Relaxed surfaces of MgBeTe2 (I-42d)

Miller indices refer to the conventional cell with roughly a = 6.1 Å, c = 11.6 Å. A slab's termination, or an adsorbate's site, needn't be the most stable one. Unless it was free, the lattice is the bulk crystal's, which may come from another functional.

A (110) slab (6 Be, 6 Mg and 12 Te atoms), relaxed in r2SCAN+rVV10:
24
Lattice="7.273 0 0 -2.1066 6.9613 0 0 0 25.538" pbc="T T F"
Te -1.018 5.937 6.996
Te 3.827 2.865 7.372
Mg 3.402 0.188 7.795
Be 5.99 3.757 7.862
Te 0.285 2.686 9.316
Mg -2.038 6.865 9.399
Be 2.656 3.419 9.45
Te 2.675 5.867 9.778
Te 3.69 2.393 11.475
Mg -0.997 3.404 11.702
Be 1.584 6.896 11.738
Te -0.779 6.185 11.818
Te 2.858 6.185 13.72
Mg 2.64 3.404 13.836
Be -2.052 6.896 13.8
Te 0.054 2.393 14.063
Te -0.961 5.867 15.76
Be -0.981 3.419 16.088
Mg 1.598 6.865 16.139
Te 3.921 2.686 16.222
Mg 7.039 0.188 17.743
Be 2.353 3.757 17.676
Te 0.191 2.865 18.166
Te 2.618 5.937 18.542

A (102) slab (10 Be, 10 Mg and 20 Te atoms), relaxed in r2SCAN+rVV10:
40
Lattice="6.1299 0 0 0 16.9334 0 0 0 23.1493" pbc="T T F"
Te 4.672 2.388 7.032
Te 4.882 6.323 7.188
Te 4.28 14.787 7.151
Te 4.511 10.257 7.384
Mg 5.8 0.019 7.749
Mg 5.795 12.618 7.78
Be 5.814 4.269 7.899
Be 5.825 8.366 7.94
Te 1.615 8.532 9.327
Be 3.203 14.702 9.347
Mg 3.211 2.063 9.369
Mg 3.209 6.258 9.399
Be 3.149 10.472 9.405
Te 1.887 12.593 9.398
Te 1.39 4.16 9.559
Te 1.686 16.658 9.576
Te 4.682 14.809 11.355
Mg 0.091 12.492 11.531
Be 0.119 16.733 11.49
Te 4.956 1.912 11.575
Mg 0.091 8.265 11.618
Te 4.387 10.379 11.575
Be 0.119 4.025 11.66
Te 4.682 5.948 11.795
Te 1.686 4.099 13.573
Te 1.39 16.597 13.591
Be 3.149 10.286 13.744
Mg 3.209 14.499 13.75
Mg 3.211 1.761 13.78
Be 3.203 6.056 13.802
Te 1.887 8.164 13.752
Te 1.615 12.225 13.822
Be 5.825 12.391 15.209
Be 5.814 16.488 15.25
Mg 5.8 3.805 15.401
Mg 5.795 8.14 15.37
Te 4.511 10.5 15.765
Te 4.28 5.971 15.998
Te 4.882 14.434 15.961
Te 4.672 1.436 16.117

A (103) slab (16 Be, 16 Mg and 32 Te atoms), relaxed in r2SCAN+rVV10 with the first 22 atoms held:
64
Lattice="11.3159 0 0 3.3206 11.8015 0 0 0 27.4664" pbc="T T F"
Te 3.987 3.654 11.534
Te 5.648 9.555 11.534
Be 5.352 1.678 12.09
Be 7.012 7.579 12.09
Te 7.692 2.331 12.501
Te 9.353 8.232 12.501
Be 9.349 0.553 12.912
Be 11.01 6.454 12.912
Te 11.544 1.528 13.467
Te 13.204 7.429 13.467
Mg 3.691 5.329 13.733
Mg 5.352 11.23 13.733
Te 4.518 0.601 14.144
Te 6.178 6.502 14.144
Mg 7.689 4.204 14.555
Mg 9.349 10.105 14.555
Te 10.322 5.056 14.821
Te 11.982 10.956 14.821
Be 11.687 3.08 15.377
Be 13.347 8.98 15.377
Te 2.711 3.733 15.787
Te 4.372 9.633 15.787
Te 4.686 3.524 7.413
Te 6.443 10.05 7.358
Mg 3.559 1.024 7.728
Te 10.651 8.196 8.093
Te 9.136 2.368 8.156
Mg 7.934 7.979 8.375
Mg 6.529 1.974 8.617
Te 3.022 6.857 8.932
Be 12.016 6.626 9.233
Be 10.252 0.688 9.323
Te 1.284 0.985 9.294
Be 4.48 4.954 9.475
Be 6.157 10.869 9.599
Te 6.788 6.047 10.053
Te 5.194 0.099 10.204
Mg 10.35 9.749 10.349
Mg 8.676 4 10.397
Te 11.163 5.113 10.886
Te 12.82 10.91 10.918
Mg 3.068 8.533 11.132
Mg 1.377 2.85 11.314
Be 4.36 1.901 16.181
Be 5.95 7.819 16.247
Te 6.584 2.853 16.746
Te 8.232 8.772 16.71
Mg 10.023 6.681 17.12
Mg 8.337 0.697 17.175
Te 10.899 1.953 17.443
Te 12.473 7.954 17.395
Mg 2.8 5.803 17.969
Te 3.689 0.424 18.08
Be 6.935 4.788 18.103
Mg 4.356 11.116 18.104
Be 8.748 10.545 18.178
Te 5.409 6.572 18.253
Mg 2.171 2.587 18.517
Be 10.83 3.873 18.97
Be 12.608 9.714 19.076
Te 8.959 5.245 19.245
Te 10.675 11.114 19.346
Te 1.478 4.564 20.115
Te 3.148 10.267 20.283

A (100) slab (8 Be, 8 Mg and 16 Te atoms), relaxed in r2SCAN+rVV10:
32
Lattice="6.1299 0 0 0 11.6806 0 0 0 26.5798" pbc="T T F"
Te 1.561 7.556 8.37
Mg 3.991 1.912 8.618
Te 4.999 4.383 8.55
Te 4.38 10.636 8.663
Te 1.358 1.363 9.028
Be 2.542 9.39 9.344
Mg 3.043 5.777 9.979
Mg 5.94 8.749 10.105
Be 0.053 3.068 10.228
Be 2.957 0.129 10.404
Te 4.542 1.599 11.646
Te 1.8 10.092 11.735
Te 1.286 4.492 11.773
Te 4.522 7.25 11.951
Be 0.016 5.958 13.245
Mg 6.021 11.565 13.199
Be 3.081 8.643 13.335
Mg 2.956 3.036 13.381
Te 1.457 7.351 14.628
Te 4.865 4.509 14.844
Te 4.351 10.109 14.807
Te 1.477 1.321 14.934
Be 6.022 2.791 16.176
Be 3.118 11.533 16.351
Mg 2.875 5.851 16.474
Mg 6.108 8.824 16.601
Be 5.607 5.211 17.236
Te 4.423 1.557 17.552
Te 1.315 3.965 17.917
Mg 0.926 1.008 17.962
Te 1.934 10.217 18.03
Te 4.626 7.045 18.209
